Relaxed structures from a DFT study of the I2 stacking fault on (0001) in a random wurtzite Ga0.917B0.083N alloy

They can include metastable forms and reference structures, such as a clean host or a free molecule. Learned potentials proposed many of the starting structures, and made any amorphous part.

The alloy (B6Ga66N72), relaxed in r2SCAN:
144
Lattice="9.3904 -5.4216 0 0 10.8431 0 -1.5651 -0.9036 15.3308" pbc="T T T"
Ga 7.796 -2.711 0.25
Ga 4.715 -2.751 0.285
Ga 6.217 0.069 0.317
B 4.769 2.751 0.324
Ga -0.02 5.443 0.319
Ga 6.246 5.358 0.333
Ga 1.544 8.13 0.299
Ga 0.03 0.011 0.355
Ga 3.194 0.053 0.367
Ga 1.653 2.732 0.353
Ga 7.728 2.763 0.376
Ga 3.15 5.36 0.358
N 4.918 2.829 2.116
N 4.694 -2.765 2.24
N 7.798 -2.753 2.212
N 6.259 -0.003 2.232
N 1.506 8.138 2.221
N 0.02 -0.019 2.288
N 3.165 0 2.3
N 1.601 2.728 2.281
N 7.62 2.855 2.337
N 6.265 5.175 2.314
N 3.101 5.437 2.285
N -0.029 5.465 2.258
Ga 3.238 3.611 2.849
B 6.279 3.606 2.8
Ga 7.807 -4.585 2.884
Ga 3.085 -1.847 2.923
Ga 6.244 -1.81 2.88
Ga 1.58 0.909 2.915
Ga 4.743 0.989 2.854
Ga 7.773 0.967 2.87
Ga -0.014 3.63 2.888
Ga 4.722 6.252 2.894
Ga 1.538 6.368 2.952
Ga -0.04 9.019 2.961
N 6.279 3.578 4.526
N 7.856 -4.549 4.815
N 6.212 -1.805 4.819
N 1.565 0.912 4.839
N 4.681 0.88 4.801
N 7.805 0.9 4.769
N -0.014 3.68 4.84
N 3.133 3.653 4.791
N 4.698 6.319 4.817
N 2.893 -1.945 4.896
N 1.53 6.575 4.924
N 0.186 8.892 4.926
Ga 1.564 2.737 5.441
Ga 4.718 2.721 5.392
Ga 7.836 2.668 5.439
Ga 6.266 5.355 5.366
Ga 3.086 5.485 5.439
Ga 4.627 -2.717 5.453
Ga 7.804 -2.717 5.46
Ga 0.039 -0.064 5.466
Ga 3.106 -0.051 5.451
Ga 6.278 0.015 5.469
Ga -0.039 5.518 5.515
B 1.548 8.122 5.46
N 1.565 8.129 7.108
N 4.699 2.701 7.344
N 6.272 5.346 7.313
N 4.737 -2.677 7.382
N 7.795 -2.718 7.396
N -0.006 -0.047 7.393
N 3.192 0.011 7.389
N 6.476 0.117 7.415
N 7.792 2.435 7.446
N 1.533 2.746 7.375
N 3.079 5.436 7.366
N -0.259 5.559 7.488
Ga -0.015 8.934 7.937
Ga 7.809 -4.543 8.01
Ga 3.106 -1.832 7.951
Ga 1.578 0.905 8.004
Ga 4.804 0.895 8.034
B 7.752 0.865 7.982
Ga 6.283 3.549 8.018
Ga 3.134 3.622 8.004
Ga -0.051 3.668 8.008
Ga 4.706 6.316 7.962
Ga 1.487 6.363 7.964
Ga 6.286 -1.714 8.061
N 7.606 0.784 9.774
N 3.124 -1.838 9.899
N 1.62 0.894 9.936
N 0.01 3.61 9.926
N 3.178 3.599 9.943
N 6.259 3.643 9.94
N 1.551 6.309 9.911
N 4.711 6.357 9.878
N -0.015 9.001 9.883
N 7.802 -4.49 9.954
N 6.235 -1.555 10.022
N 4.919 0.773 9.991
B 6.24 -0.003 10.486
Ga 7.788 2.628 10.487
Ga -0.097 5.441 10.486
Ga 4.708 -2.704 10.59
Ga 7.8 -2.642 10.559
Ga 0.013 -0.003 10.557
Ga 3.211 -0.032 10.551
Ga 1.585 2.717 10.571
Ga 4.748 2.65 10.57
Ga 3.175 5.437 10.596
Ga 6.223 5.451 10.616
Ga 1.555 8.12 10.557
N 6.253 -0.007 12.195
N 7.809 2.75 12.434
N 0.013 5.452 12.436
N 7.831 -2.694 12.475
N 3.161 -0.057 12.487
N 0.014 0.042 12.511
N 1.609 2.747 12.502
N 4.715 2.706 12.486
N 1.565 8.123 12.474
N 4.696 -2.982 12.556
N 3.362 5.516 12.581
N 6.05 5.558 12.574
Ga 6.223 -1.819 13.026
Ga 7.78 0.91 13.036
Ga 7.779 -4.494 13.119
Ga 3.165 -1.893 13.116
Ga 4.711 0.901 13.093
Ga 0.005 3.639 13.098
Ga 6.244 3.681 13.106
Ga 1.626 6.31 13.093
B 4.7 6.3 13.114
Ga 0.006 9.048 13.102
Ga 1.641 0.932 13.184
Ga 3.19 3.628 13.174
N 4.687 6.271 14.795
N 0.048 -1.77 15.034
N 3.135 -1.826 15.034
N 6.22 -1.751 14.973
N -1.511 0.928 15.048
N 7.733 0.934 14.998
N -0.01 3.629 15.027
N 6.289 3.642 15.029
N 1.562 6.273 15.022
N 4.5 1.044 15.092
N 3.145 3.371 15.133
N 1.835 1.05 15.177

The alloy (B6Ga66N72), relaxed in r2SCAN:
144
Lattice="9.3904 -5.4216 0 0 10.8431 0 0 1.8072 15.381" pbc="T T T"
Ga 7.759 -2.839 0.315
Ga 3.107 0.004 0.308
Ga 6.247 -0.015 0.327
Ga 9.383 -0.01 0.309
Ga 1.586 2.713 0.327
Ga 4.781 2.766 0.31
Ga 7.771 2.776 0.276
Ga 3.22 5.451 0.336
Ga 4.732 8.048 0.275
Ga 1.538 8.139 0.302
Ga 9.258 5.482 0.396
N 3.083 0.019 2.223
N 7.828 2.717 2.195
N -0.001 5.387 2.25
N 4.688 8.14 2.221
N 1.55 8.167 2.244
N 7.815 -2.969 2.305
N 6.247 -0.024 2.267
N 1.587 2.691 2.265
N 4.751 2.738 2.252
N 3.199 5.443 2.261
N 6.522 5.577 2.381
N 9.181 5.559 2.352
Ga 6.289 -1.873 2.882
Ga 9.364 -1.886 2.873
Ga 4.65 0.897 2.929
Ga 7.819 0.916 2.878
Ga 3.156 3.623 2.893
Ga 6.327 3.728 2.868
Ga 9.348 3.673 2.863
Ga 1.582 6.34 2.896
Ga 4.834 6.334 2.874
B 7.807 6.296 2.876
Ga 3.127 9.077 2.921
Ga 1.523 0.885 2.956
N 7.888 6.307 4.601
N 6.268 -1.809 4.811
N 7.788 0.912 4.816
N 0.04 3.588 4.809
N 3.139 3.626 4.826
N 6.253 3.578 4.825
N 9.379 3.61 4.766
N 1.568 6.395 4.844
N 4.692 6.381 4.822
N 1.763 0.763 4.924
N 4.462 0.78 4.898
N 3.107 9.292 4.906
Ga 7.841 -2.762 5.384
B 3.119 -0.001 5.447
Ga 6.199 0.002 5.443
Ga 9.38 -0.002 5.448
Ga 6.294 5.438 5.383
Ga 4.655 8.207 5.449
Ga 1.612 2.65 5.461
Ga 4.676 2.666 5.465
Ga 7.853 2.727 5.477
Ga 3.137 5.448 5.451
Ga 1.539 8.233 5.506
Ga 0.028 10.801 5.452
N 3.132 -0.001 7.106
N 7.839 -2.777 7.33
N 6.266 5.409 7.35
N 6.305 0.042 7.376
N 9.366 -0.004 7.389
N 1.561 2.663 7.395
N 4.754 2.722 7.407
N 8.049 2.827 7.424
N 3.098 5.453 7.386
N 4.645 8.156 7.378
N 9.364 5.138 7.457
N 1.311 8.269 7.488
Ga 1.552 0.799 7.94
Ga 6.274 -1.804 7.961
Ga 9.377 -1.824 8.007
Ga 4.672 0.875 7.953
Ga 3.141 3.616 8.016
Ga 6.374 3.605 8.037
B 9.325 3.576 7.975
Ga 4.702 6.333 7.998
Ga 7.85 6.258 8.012
Ga 1.516 6.379 8.011
Ga 3.049 9.081 7.965
Ga 7.857 0.994 8.061
N 9.171 3.484 9.799
N 6.278 -1.765 9.877
N 1.537 0.859 9.889
N 4.685 0.86 9.908
N 1.576 6.318 9.935
N 4.741 6.315 9.943
N 7.823 6.35 9.94
N 3.105 9.032 9.914
N 9.363 -1.771 9.951
N 7.804 1.142 10.026
N 6.489 3.472 10
N 3.177 3.603 9.954
Ga 1.557 2.697 10.548
Ga 4.773 2.669 10.546
B 7.821 2.687 10.495
Ga 9.341 5.33 10.502
Ga 1.471 8.147 10.496
Ga 7.787 -2.683 10.595
Ga 3.107 -0.004 10.577
Ga 6.276 0.008 10.605
Ga 9.369 0.069 10.578
Ga 3.153 5.433 10.578
Ga 6.309 5.354 10.558
Ga 4.731 8.164 10.564
N 7.839 2.662 12.197
N 1.592 8.154 12.446
N 3.097 0.013 12.503
N 4.718 2.638 12.479
N 1.528 2.73 12.489
N 0.02 5.435 12.503
N 6.266 5.398 12.478
N 9.334 5.45 12.469
N 3.194 5.467 12.526
N 4.919 8.264 12.539
N 7.599 -2.578 12.553
N 6.258 -0.287 12.593
Ga 6.306 3.563 13.039
Ga 9.356 3.596 13.047
B 6.26 -1.852 13.06
Ga 9.323 -1.789 13.133
Ga 4.717 0.816 13.143
Ga 1.518 0.917 13.144
Ga 7.796 0.854 13.088
Ga 3.156 3.61 13.116
Ga 1.588 6.349 13.135
Ga 4.776 6.4 13.122
Ga 7.77 6.396 13.104
Ga 3.183 9.042 13.105
N 6.253 8.789 14.853
N 6.28 3.586 14.989
N 9.337 3.629 15
N 3.114 9.042 15.033
N 7.801 0.842 15.058
N 1.46 0.941 15.091
N 4.686 0.857 15.066
N 0.005 3.632 15.056
N 3.185 3.654 15.052
N 1.626 6.348 15.073
N 4.963 6.489 15.113
N 7.582 6.49 15.075
B 6.275 7.272 15.26

The alloy (B6Ga66N72), relaxed in r2SCAN:
144
Lattice="9.3904 -5.4216 0 0 10.8431 0 1.5651 -0.9036 15.3254" pbc="T T T"
Ga 7.784 -2.721 0.261
Ga 3.157 -0.003 0.347
Ga 9.344 0.062 0.306
Ga 1.57 2.698 0.345
Ga 4.796 2.732 0.336
B 7.887 2.745 0.308
Ga 6.285 5.409 0.285
Ga 4.709 8.12 0.269
Ga 6.324 0.064 0.359
Ga 9.369 5.311 0.405
Ga 3.121 5.433 0.355
Ga 1.462 8.168 0.375
N 8.04 2.828 2.117
N 7.789 -2.744 2.224
N 9.38 -0.004 2.224
N 6.237 5.465 2.228
N 4.657 8.136 2.199
N 3.149 -0.023 2.284
N 6.293 0.01 2.292
N 1.557 2.668 2.283
N 4.737 2.734 2.269
N 3.109 5.462 2.286
N 1.355 8.267 2.339
N 9.394 5.156 2.356
Ga 6.37 3.633 2.822
B 9.409 3.601 2.824
Ga 6.207 -1.831 2.932
Ga 9.362 -1.811 2.875
Ga 1.551 0.825 2.908
Ga 4.709 0.917 2.908
Ga 7.868 0.994 2.852
Ga 3.133 3.632 2.917
Ga 7.848 6.267 2.884
Ga 1.509 6.38 2.873
Ga 4.679 6.375 2.947
Ga 3.097 9.009 2.943
N 9.411 3.568 4.534
N 7.827 -4.519 4.808
N 9.338 -1.806 4.816
N 1.598 0.866 4.832
N 4.696 0.916 4.836
N 7.81 0.88 4.8
N 6.264 3.664 4.773
N 1.544 6.316 4.77
N 6.021 -1.939 4.9
N 3.125 3.681 4.861
N 4.665 6.578 4.92
N 3.32 8.889 4.917
Ga 4.703 2.739 5.447
Ga 7.843 2.722 5.387
Ga 9.391 5.351 5.363
Ga 6.217 5.489 5.44
Ga 1.578 8.086 5.437
Ga 7.755 -2.715 5.456
Ga 3.175 -0.068 5.468
Ga 6.236 -0.047 5.453
Ga 9.406 0.013 5.47
Ga 1.543 2.704 5.458
Ga 3.095 5.521 5.516
B 4.68 8.124 5.457
N 4.695 8.13 7.108
N 7.826 2.701 7.341
N 9.398 5.343 7.309
N 7.866 -2.676 7.384
N 3.126 -0.049 7.397
N 6.323 0.013 7.39
N 9.607 0.115 7.415
N 1.535 2.703 7.394
N 4.666 2.745 7.382
N 6.207 5.439 7.368
N 1.531 7.855 7.443
N 2.872 5.56 7.487
Ga 3.114 8.93 7.935
Ga 6.235 -1.83 7.954
Ga 1.543 0.877 8.002
Ga 4.712 0.902 8.011
Ga 7.936 0.896 8.034
Ga 9.411 3.547 8.014
Ga 6.266 3.624 8.007
Ga 3.078 3.67 8.008
B 1.494 6.285 7.981
Ga 7.838 6.316 7.963
Ga 4.613 6.366 7.966
Ga 9.418 -1.716 8.061
N 1.348 6.203 9.771
N 7.849 -4.486 9.879
N 6.257 -1.83 9.904
N 1.529 0.926 9.945
N 4.754 0.887 9.945
N 3.134 3.615 9.929
N 6.309 3.607 9.946
N 9.388 3.637 9.936
N 4.67 6.317 9.914
N 3.112 8.99 9.878
N 9.374 -1.559 10.019
N 8.06 0.773 9.991
Ga 3.126 -0.014 10.533
B 9.39 -0.006 10.483
Ga 3.027 5.444 10.503
Ga 1.524 8.044 10.488
Ga 7.844 -2.701 10.583
Ga 6.36 -0.024 10.566
Ga 7.878 2.649 10.572
Ga 4.711 2.72 10.558
Ga 1.542 2.766 10.562
Ga 9.349 5.434 10.628
Ga 6.298 5.457 10.583
Ga 4.687 8.129 10.562
N 9.417 -0.018 12.18
N 1.54 8.166 12.435
N 7.837 -2.974 12.542
N 4.704 -2.691 12.482
N 3.109 0.019 12.471
N 6.336 -0.027 12.514
N 1.576 2.696 12.484
N 4.729 2.75 12.484
N 7.831 2.703 12.489
N 3.127 5.461 12.467
N 9.165 5.517 12.597
N 6.47 5.563 12.554
Ga 9.367 -1.831 13.017
Ga 6.318 -1.869 13.12
Ga 3.124 -1.799 13.1
Ga 1.5 0.89 13.133
Ga 4.728 0.908 13.103
Ga 7.933 0.901 13.111
Ga 3.133 3.631 13.103
Ga 6.304 3.684 13.103
Ga 1.508 6.349 13.078
Ga 4.736 6.342 13.112
B 7.825 6.315 13.108
Ga 9.363 3.625 13.16
N 7.821 6.298 14.755
N 3.144 -1.794 15.026
N 6.316 -1.773 15.041
N 9.388 -1.792 14.959
N 4.756 0.919 15.039
N 3.102 3.635 15.036
N 6.255 3.634 15.026
N 1.551 0.828 15.078
N 8.104 1.044 15.132
N 10.734 1.044 15.069
N 9.399 3.37 15.12
N 4.623 6.351 15.051

The alloy (B6Ga66N72), relaxed in r2SCAN:
144
Lattice="9.3904 -5.4216 0 0 10.8431 0 0 -1.8072 15.3251" pbc="T T T"
Ga 3.109 -1.812 0.349
Ga 6.254 -1.824 0.274
Ga 9.385 -1.78 0.305
Ga 1.543 0.911 0.344
Ga 4.736 0.971 0.32
B 6.336 3.577 0.323
Ga 1.582 6.329 0.317
Ga 4.784 6.285 0.291
Ga 7.758 6.288 0.265
Ga 7.798 1.013 0.372
Ga 3.225 3.618 0.366
Ga 9.285 3.563 0.389
N 6.481 3.484 2.1
N 7.817 -4.515 2.202
N 6.232 -1.802 2.24
N 9.364 -1.761 2.237
N 4.698 0.914 2.249
N 1.568 6.334 2.243
N 4.738 6.311 2.231
N 3.07 -1.812 2.28
N 1.53 0.907 2.277
N 7.818 1.155 2.322
N 3.171 3.647 2.306
N 9.185 3.461 2.359
Ga 4.805 2.738 2.839
B 7.842 2.69 2.817
Ga 6.303 5.32 2.81
Ga 9.347 -5.478 2.877
Ga 4.646 -2.734 2.934
Ga 7.809 -2.712 2.876
Ga 3.124 0.017 2.893
Ga 6.283 0.043 2.884
Ga 9.355 0.069 2.86
Ga 1.559 2.753 2.908
Ga 3.137 5.479 2.941
Ga 1.517 8.102 2.969
N 7.836 2.689 4.522
N 7.783 -2.718 4.814
N 0.031 -0.029 4.808
N 3.133 0.015 4.825
N 6.244 -0.046 4.818
N 9.37 -0.001 4.762
N 4.701 2.766 4.783
N 6.26 5.404 4.757
N 4.46 -2.841 4.904
N 1.556 2.79 4.854
N 3.101 5.684 4.919
N 1.747 7.998 4.934
Ga 6.193 -3.634 5.434
Ga 3.134 1.841 5.438
Ga 6.279 1.814 5.377
Ga 7.825 4.461 5.356
Ga 4.656 4.593 5.434
Ga 0.008 7.19 5.436
Ga 9.376 -3.62 5.459
Ga 1.606 -0.96 5.467
Ga 4.661 -0.957 5.467
Ga 7.852 -0.9 5.472
Ga 1.532 4.629 5.517
B 3.115 7.224 5.461
N 3.13 7.228 7.109
N 6.264 1.795 7.332
N 7.833 4.448 7.303
N 6.302 -3.584 7.369
N 9.365 -3.621 7.394
N 1.558 -0.947 7.397
N 4.752 -0.892 7.399
N 8.046 -0.79 7.413
N 9.356 1.53 7.439
N 3.101 1.841 7.372
N 4.648 4.539 7.36
N 1.311 4.658 7.49
Ga 1.548 8.028 7.932
Ga 9.368 -5.445 8.006
Ga 4.672 -2.738 7.951
Ga 3.142 0.004 8.015
Ga 6.372 -0.011 8.025
B 9.32 -0.039 7.981
Ga 7.848 2.648 8.002
Ga 4.701 2.722 7.991
Ga 1.518 2.765 8.007
Ga 6.272 5.415 7.966
Ga 3.056 5.464 7.965
Ga 7.853 -2.622 8.055
N 9.176 -0.121 9.773
N 9.355 -5.391 9.95
N 4.689 -2.74 9.902
N 1.581 2.703 9.928
N 4.744 2.704 9.926
N 7.827 2.741 9.922
N 3.121 5.413 9.911
N 6.28 5.458 9.882
N 1.542 8.085 9.877
N 7.807 -2.46 10.014
N 6.491 -0.134 9.979
N 3.182 -0.01 9.95
Ga 1.558 -0.921 10.536
B 7.817 -0.909 10.479
Ga 6.313 1.748 10.536
Ga 9.342 1.722 10.492
Ga 1.479 4.537 10.481
Ga 6.279 -3.6 10.589
Ga 9.368 -3.544 10.562
Ga 4.786 -0.932 10.553
Ga 3.163 1.821 10.575
Ga 4.742 4.538 10.594
Ga 7.783 4.536 10.62
Ga 3.116 7.224 10.564
N 7.837 -0.914 12.181
N 6.272 1.796 12.434
N 9.339 1.834 12.448
N 1.607 4.542 12.429
N 1.529 -0.897 12.475
N 4.743 -0.944 12.495
N 0.014 1.827 12.486
N 3.207 1.849 12.515
N 3.115 7.239 12.488
N 6.269 -3.865 12.552
N 4.933 4.627 12.574
N 7.602 4.629 12.584
Ga 7.799 -2.706 13.045
Ga 9.374 -0.014 13.029
Ga 9.318 -5.405 13.103
Ga 4.724 -2.778 13.12
Ga 3.144 -0.004 13.104
Ga 6.318 0.015 13.08
Ga 1.599 2.729 13.101
Ga 7.758 2.732 13.149
Ga 3.207 5.422 13.097
B 6.269 5.423 13.113
Ga 1.527 8.124 13.124
Ga 4.809 2.735 13.187
N 6.266 5.437 14.762
N 9.353 -5.43 15.026
N 4.684 -2.676 15.041
N 7.8 -2.615 15.009
N 3.123 0.002 15.035
N 1.628 2.701 15.031
N 0.002 5.404 14.97
N 3.179 5.391 15.026
N 6.285 0.25 15.069
N 7.617 2.572 15.111
N 1.482 8.107 15.072
N 4.973 2.565 15.167

The alloy (B6Ga66N72), relaxed in r2SCAN:
144
Lattice="9.3904 -5.4216 0 0 10.8431 0 1.5651 0.9036 15.3239" pbc="T T T"
Ga 6.282 -1.833 0.262
Ga 9.391 -1.781 0.307
Ga 4.718 0.96 0.336
Ga 3.199 3.616 0.338
B 6.258 3.619 0.321
Ga 1.563 6.344 0.316
Ga 4.781 6.297 0.292
Ga 7.799 6.264 0.33
Ga 3.134 9.038 0.328
Ga 1.518 0.87 0.414
Ga 7.775 0.978 0.352
Ga 9.301 3.652 0.372
N 6.26 3.61 1.975
N 6.302 -1.863 2.217
N 9.401 -1.797 2.24
N 1.541 6.375 2.247
N 4.651 0.89 2.27
N 7.787 0.923 2.291
N 3.11 3.62 2.269
N 9.375 3.869 2.333
N 8.056 6.19 2.321
N 4.756 6.352 2.25
N 3.137 9.035 2.25
N 1.371 0.757 2.386
Ga 4.724 2.732 2.825
Ga 7.813 2.782 2.841
Ga 6.339 5.386 2.818
Ga 7.88 -2.783 2.873
Ga 6.21 -0.048 2.931
Ga 9.376 0.013 2.895
Ga 1.544 2.659 2.893
B 9.41 5.403 2.884
Ga 3.134 5.464 2.89
Ga 1.522 8.207 2.865
Ga 4.703 8.169 2.937
Ga 3.096 -0.034 2.968
N 9.428 5.39 4.561
N 7.831 -2.721 4.802
N 9.345 0 4.83
N 1.608 2.687 4.821
N 4.717 2.728 4.773
N 7.792 2.684 4.786
N 6.254 5.447 4.763
N 3.127 5.5 4.84
N 1.546 8.132 4.766
N 3.326 -0.141 4.933
N 6.028 -0.142 4.902
N 4.669 8.381 4.915
Ga 9.406 -3.671 5.373
Ga 3.191 1.752 5.448
Ga 6.228 1.752 5.449
Ga 4.692 4.538 5.434
Ga 7.846 4.528 5.379
Ga 6.219 7.285 5.427
B 4.687 -0.914 5.459
Ga 7.76 -0.916 5.457
Ga 9.405 1.826 5.461
Ga 1.554 4.521 5.46
Ga 3.096 7.333 5.514
Ga 1.59 9.896 5.45
N 4.7 -0.909 7.109
N 9.404 -3.685 7.313
N 7.829 4.508 7.333
N 7.87 -0.87 7.385
N 3.133 1.763 7.382
N 6.319 1.819 7.385
N 9.608 1.927 7.408
N 1.542 4.516 7.394
N 4.664 4.547 7.367
N 6.213 7.241 7.354
N 1.536 9.662 7.446
N 2.876 7.368 7.488
Ga 3.119 -0.103 7.932
Ga 7.838 -2.72 7.964
Ga 6.238 -0.024 7.953
Ga 1.552 2.689 8
Ga 4.711 2.712 8.011
Ga 7.934 2.701 8.025
Ga 6.264 5.428 7.994
Ga 9.415 5.357 8.005
Ga 3.085 5.477 8.009
B 1.495 8.097 7.978
Ga 4.623 8.171 7.962
Ga 9.421 0.095 8.057
N 1.347 8.012 9.775
N 7.845 -2.676 9.879
N 3.107 -0.046 9.877
N 6.255 -0.026 9.902
N 1.531 2.741 9.941
N 4.747 2.699 9.944
N 3.147 5.418 9.929
N 6.305 5.413 9.929
N 9.39 5.451 9.924
N 4.684 8.122 9.909
N 9.374 0.253 10.018
N 8.054 2.576 9.98
Ga 3.123 1.793 10.532
B 9.383 1.805 10.481
Ga 7.876 4.457 10.538
Ga 3.039 7.251 10.486
Ga 1.515 9.855 10.496
Ga 9.351 -3.595 10.617
Ga 4.684 -0.909 10.559
Ga 7.844 -0.891 10.586
Ga 6.348 1.781 10.559
Ga 4.724 4.527 10.577
Ga 1.544 4.584 10.558
Ga 6.307 7.25 10.592
N 9.398 1.802 12.19
N 7.83 4.507 12.433
N 3.159 7.263 12.437
N 4.687 -0.894 12.48
N 3.089 1.819 12.466
N 6.297 1.77 12.5
N 1.58 4.527 12.479
N 4.758 4.551 12.516
N 1.509 9.975 12.453
N 9.169 -3.501 12.582
N 7.837 -1.161 12.55
N 6.499 7.343 12.572
Ga 9.369 -0.001 13.027
Ga 1.537 8.135 13.05
B 7.848 -2.718 13.113
Ga 6.297 -0.068 13.115
Ga 3.101 -0.001 13.104
Ga 1.494 2.722 13.117
Ga 4.692 2.697 13.123
Ga 7.87 2.729 13.09
Ga 3.154 5.444 13.093
Ga 4.771 8.134 13.096
Ga 6.358 5.452 13.165
Ga 9.311 5.451 13.152
N 7.856 -2.713 14.787
N 6.276 0.032 15.034
N 9.382 0.078 14.975
N 1.537 2.692 15.045
N 3.176 5.429 15.021
N 4.738 8.105 15.025
N 1.542 8.159 15.013
N 3.081 10.826 15.034
N 4.654 2.691 15.066
N 7.82 2.962 15.08
N 6.489 5.298 15.121
N 9.153 5.297 15.108

The alloy (B6Ga66N72), relaxed in r2SCAN:
144
Lattice="9.3904 -5.4216 0 0 10.8431 0 -1.5651 0.9036 15.3246" pbc="T T T"
Ga 6.274 -1.821 0.24
Ga 3.132 -1.805 0.348
Ga 7.791 0.983 0.33
Ga -0.015 3.643 0.318
Ga 3.208 3.618 0.33
Ga 9.313 3.605 0.32
B 6.26 3.686 0.331
Ga 4.818 6.271 0.321
Ga 7.722 6.266 0.334
Ga 1.537 0.9 0.354
Ga 4.716 0.977 0.35
Ga 1.576 6.343 0.35
N 6.256 3.839 2.08
N 6.277 -1.827 2.19
N 7.804 0.934 2.25
N -0.005 9.032 2.242
N 1.507 0.897 2.286
N 4.664 0.922 2.293
N -0.03 3.619 2.256
N 3.135 3.629 2.255
N 4.956 6.198 2.297
N 7.616 6.18 2.321
N 1.602 6.358 2.299
N 3.157 9.008 2.278
Ga 4.755 2.782 2.844
Ga 7.752 2.788 2.805
B 6.283 5.406 2.786
Ga 7.801 -2.777 2.873
Ga 6.246 -0.013 2.875
Ga 1.562 2.728 2.889
Ga 3.217 5.439 2.88
Ga -0.008 5.455 2.912
Ga 4.75 8.071 2.868
Ga 3.08 -0.019 2.954
Ga 1.554 8.183 2.962
Ga -0.053 10.807 2.953
N 6.304 5.355 4.505
N 7.798 2.704 4.724
N 7.866 -2.755 4.805
N 6.221 -0.02 4.815
N 1.571 2.724 4.823
N 4.695 2.676 4.794
N 3.133 5.473 4.809
N 4.705 8.118 4.797
N 2.899 -0.132 4.917
N -0.007 5.488 4.856
N 1.533 8.388 4.931
N 0.188 10.701 4.926
Ga 6.274 7.145 5.347
Ga 4.726 4.521 5.376
Ga 7.847 4.461 5.43
Ga 3.09 7.303 5.448
Ga 4.633 -0.919 5.456
Ga 7.812 -0.922 5.459
Ga 0.051 1.739 5.466
Ga 3.11 1.761 5.453
Ga 6.29 1.807 5.458
Ga 1.567 4.543 5.452
Ga -0.045 7.332 5.503
B 1.551 9.933 5.465
N 1.565 -0.904 7.112
N 4.702 4.506 7.331
N 6.273 7.149 7.296
N 4.739 -0.87 7.384
N 7.799 -0.915 7.393
N -0.003 1.759 7.396
N 3.192 1.822 7.39
N 6.484 1.919 7.405
N 7.795 4.235 7.436
N 1.535 4.549 7.382
N 3.083 7.249 7.369
N -0.258 7.366 7.481
Ga -0.017 10.736 7.937
Ga 4.713 -2.721 7.962
Ga 7.805 -2.739 8.001
Ga 3.107 -0.023 7.952
Ga 1.58 2.711 8.016
Ga 4.811 2.699 8.022
B 7.758 2.67 7.971
Ga 3.138 5.43 7.994
Ga 6.287 5.353 8.002
Ga -0.05 5.475 8.007
Ga 1.487 8.174 7.961
Ga 6.293 0.091 8.06
N 7.61 2.589 9.779
N 4.717 -2.675 9.878
N 7.789 -2.682 9.942
N 3.122 -0.025 9.903
N 0.013 5.417 9.928
N 3.178 5.413 9.929
N 6.262 5.45 9.921
N 1.552 8.124 9.906
N -0.023 10.795 9.883
N 6.245 0.252 10.02
N 4.927 2.576 9.976
N 1.617 2.698 9.951
Ga -0.011 1.794 10.537
B 6.253 1.806 10.481
Ga 7.775 4.432 10.497
Ga 4.749 4.455 10.536
Ga -0.086 7.249 10.487
Ga 4.712 -0.89 10.584
Ga 7.805 -0.84 10.562
Ga 3.224 1.782 10.557
Ga 1.592 4.531 10.572
Ga 6.219 7.247 10.618
Ga 3.175 7.253 10.587
Ga 1.554 9.931 10.564
N 6.267 1.804 12.19
N 4.703 4.508 12.433
N 0.046 7.259 12.438
N 4.701 -1.155 12.546
N 1.559 -0.9 12.488
N 7.842 -0.897 12.486
N -0.047 1.824 12.475
N 3.178 1.775 12.499
N 1.628 4.561 12.51
N 7.771 4.552 12.455
N 3.365 7.346 12.565
N 6.033 7.343 12.58
Ga 6.237 0 13.02
Ga 7.809 2.7 13.03
B 4.704 -2.712 13.109
Ga 7.738 -2.701 13.133
Ga 3.163 -0.06 13.119
Ga 1.571 2.706 13.102
Ga 4.742 2.74 13.109
Ga 0.023 5.445 13.105
Ga 6.182 5.455 13.148
Ga 1.65 8.13 13.121
Ga -0.025 10.842 13.102
Ga 3.229 5.458 13.154
N 4.704 -2.699 14.761
N 3.135 0.049 15.04
N 6.247 0.082 14.962
N 1.543 2.709 15.031
N 7.827 2.704 14.975
N 0.043 5.426 15.039
N -0.043 10.828 15.033
N 7.756 -2.738 15.074
N 4.695 2.994 15.128
N 3.367 5.304 15.108
N 6.03 5.303 15.107
N 1.635 8.091 15.068
